Relaxed surfaces of Ag2GaBO4 (I-4)

Miller indices refer to the conventional cell with roughly a = 4.9 Å, c = 7.6 Å. A slab's termination, or an adsorbate's site, needn't be the most stable one. Unless it was free, the lattice is the bulk crystal's, which may come from another functional.

A (101) slab (12 Ag, 6 B, 6 Ga and 24 O atoms), relaxed in r2SCAN with the first 16 atoms held:
48
Lattice="5.1053 0 0 -0.4133 8.5908 0 0 0 25.7411" pbc="T T F"
Ag 2.759 1.281 11.3
Ag 0 5.577 11.3
O 2.362 3.575 11.617
O 4.708 7.87 11.617
Ag 0.207 2.675 12.325
Ag 2.553 6.971 12.325
Ga 2.759 4.07 13.35
Ga 0 8.365 13.35
O 2.144 0.414 13.394
O 4.49 4.709 13.394
O 4.387 1.104 13.947
O 1.628 5.4 13.947
B 2.966 1.168 14.375
O 2.557 2.595 14.441
B 0.207 5.464 14.375
O -0.202 6.89 14.441
Ag 0.751 0.113 7.356
Ag 2.212 4.704 7.409
O 4.973 2.096 7.499
O 1.563 6.827 7.584
Ag 2.798 1.886 7.706
Ag -0.274 5.713 8.421
Ga 0.042 2.69 9.225
O 1.747 3.436 9.273
Ga 2.297 7.183 9.263
O 4.023 7.827 9.28
O 3.995 4.088 9.773
O 1.174 8.489 9.888
B 2.566 4.187 10.273
O 2.193 5.622 10.325
B -0.233 8.516 10.301
O 4.891 1.35 10.445
Ag 0.334 2.604 15.318
Ag 2.683 6.907 15.32
O 2.789 0.562 15.706
O 0.031 4.853 15.701
Ag 2.972 3.804 16.465
Ag 0.213 8.108 16.463
Ga 3.05 0.93 17.533
Ga 0.292 5.225 17.527
O 4.847 1.253 17.746
O 2.089 5.549 17.736
O 1.888 2.264 18.001
B 0.512 2.378 18.002
O 4.236 6.56 17.994
B 2.859 6.673 17.998
O -0.118 3.576 18.184
O 2.229 7.87 18.188

A (210) slab (20 Ag, 10 B, 10 Ga and 40 O atoms), relaxed in r2SCAN:
80
Lattice="7.5066 0 0 0 10.944 0 0 0 24.5093" pbc="T T F"
Ag 2.748 1.332 7.231
Ag 2.516 7.038 7.243
O 4.644 5.805 7.323
O 2.483 10.205 7.273
O 2.657 3.419 7.44
Ag 4.28 9.203 7.411
Ag 0.747 4.455 7.811
B 5.692 6.533 7.831
O 5.792 7.886 7.876
O 6.459 2.39 8.209
O 1.082 8.481 8.166
Ga 3.8 4.486 8.329
B 1.655 9.803 8.376
Ga 6.482 0.574 8.543
O 6.784 5.951 8.505
O 0.616 10.893 8.562
O 4.792 0.294 8.988
Ga 7.458 7.622 9.311
B 6.004 2.834 9.417
O 2.813 5.622 9.422
Ag 1.92 2.209 9.625
O 4.991 3.74 9.556
Ag 3.673 7.739 9.732
O 2.42 9.742 9.729
Ga 3.783 10.747 10.439
O 1.114 4.26 10.481
O 6.566 2.29 10.587
B 1.909 5.505 10.572
O 1.027 6.689 10.643
O 6.679 8.765 10.557
Ag 5.814 5.648 10.728
Ag 0.04 0.014 10.901
O 2.875 1.095 11.491
Ag 3.853 3.289 11.656
Ga 0.119 3.353 11.719
O 4.925 7.56 11.708
B 5.823 8.764 11.714
O 4.957 9.994 11.695
O 2.742 5.419 11.839
Ag 1.703 8.653 11.757
O 6.496 4.431 12.67
B 2.07 1.086 12.795
Ag 5.456 1.197 12.753
O 1.172 2.289 12.801
Ga 3.872 6.496 12.79
O 1.203 10.8 12.814
Ag 0.1 6.561 12.853
O 6.629 8.755 13.019
Ag 3.793 9.835 13.608
Ag 2.061 4.202 13.781
O 4.781 3.16 13.867
B 5.662 4.345 13.938
O 2.813 7.559 13.922
O 2.925 1.084 13.953
O 4.868 5.59 14.028
Ga 0.03 10.046 14.071
O 6.173 0.108 14.78
Ag 7.427 2.111 14.778
Ag 5.673 7.641 14.885
O 1.238 6.109 14.953
O 6.566 4.227 15.087
B 2.251 7.016 15.092
Ga 3.704 2.227 15.198
O 1.039 9.555 15.521
O 4.369 9.901 15.947
O 3.031 3.898 16.004
Ga 2.729 9.276 15.966
B 5.408 0.047 16.134
Ga 0.047 5.364 16.18
O 4.835 1.369 16.344
O 2.706 7.459 16.301
O 2.038 1.963 16.633
B 1.939 3.317 16.679
Ag 4.501 5.395 16.699
Ag 0.526 0.647 17.098
O 6.41 6.431 17.07
O 0.891 4.045 17.187
O 6.236 10.588 17.236
Ag 6.269 2.811 17.266
Ag 6.502 8.517 17.279

A (121) slab (10 Ag, 5 B, 5 Ga and 20 O atoms), relaxed in r2SCAN with the first 16 atoms held:
40
Lattice="5.1053 0 0 1.9327 8.3808 0 0 0 24.9105" pbc="T T F"
B 2.553 2.144 10.53
Ga 2.346 5.175 11.055
O 2.144 3.355 11.286
O 2.362 0.957 11.403
O 4.077 5.712 11.407
Ag 2.139 8.207 11.58
Ag 5.105 2.858 12.106
O 6.32 6.043 12.227
B 4.899 5.89 12.631
Ga 2.759 0.541 13.156
O 4.49 7.102 13.387
O 4.49 1.077 13.508
O 4.708 4.703 13.504
Ag 2.553 3.573 13.682
Ag 2.346 6.605 14.207
O 1.628 1.409 14.328
Ag 2.779 0.288 7.427
O 4.243 1.864 7.353
Ag 3.009 3.621 7.924
O 3.61 6.875 7.872
B 2.578 6.82 8.711
Ga 5.111 1.446 8.888
O 2.149 5.539 9.212
O 1.886 7.929 9.216
O 1.697 2.048 9.311
Ag 5.088 4.43 9.515
Ag 4.826 7.456 10.011
O 3.99 2.261 10.179
B 5.328 1.271 14.703
Ga 5.073 4.214 15.275
O 4.813 2.428 15.487
O 0.039 0.05 15.562
O 1.754 4.508 15.727
Ag 5.059 7.277 15.941
O 3.951 5.242 16.336
B 2.572 5.346 16.467
Ag 3.177 1.657 16.696
Ga 2.748 7.995 17.165
O 2.031 6.32 17.269
O 2.037 0.493 18.003

A (110) slab (6 Ag, 3 B, 3 Ga and 12 O atoms), relaxed in r2SCAN with the first 8 atoms held:
24
Lattice="5.1053 0 0 -0.4133 5.0886 0 0 0 23.8985" pbc="T T F"
O 0.615 2.201 10.661
Ag 0 0 11.202
Ga 2.346 2.544 11.202
O 2.548 4.297 11.744
O 2.743 1.441 12.628
B 2.553 0 12.933
Ag -0.207 2.544 12.933
O 0.718 4.782 13.238
O 2.739 4.744 7.183
Ag 2.067 2.695 7.548
Ga 4.619 0.017 8.049
O 0.236 1.651 8.323
O -0.006 3.921 9.109
Ag 2.377 0.072 9.477
B 4.881 2.493 9.463
O 3.466 2.207 9.763
O 2.966 4.74 14.111
Ag 2.291 2.634 14.713
Ga 4.688 5.036 14.682
O 0.281 1.675 15.254
B 4.579 2.524 16.053
O -0.092 3.872 16.078
Ag 2.492 0.049 16.5
O 3.481 2.077 16.67
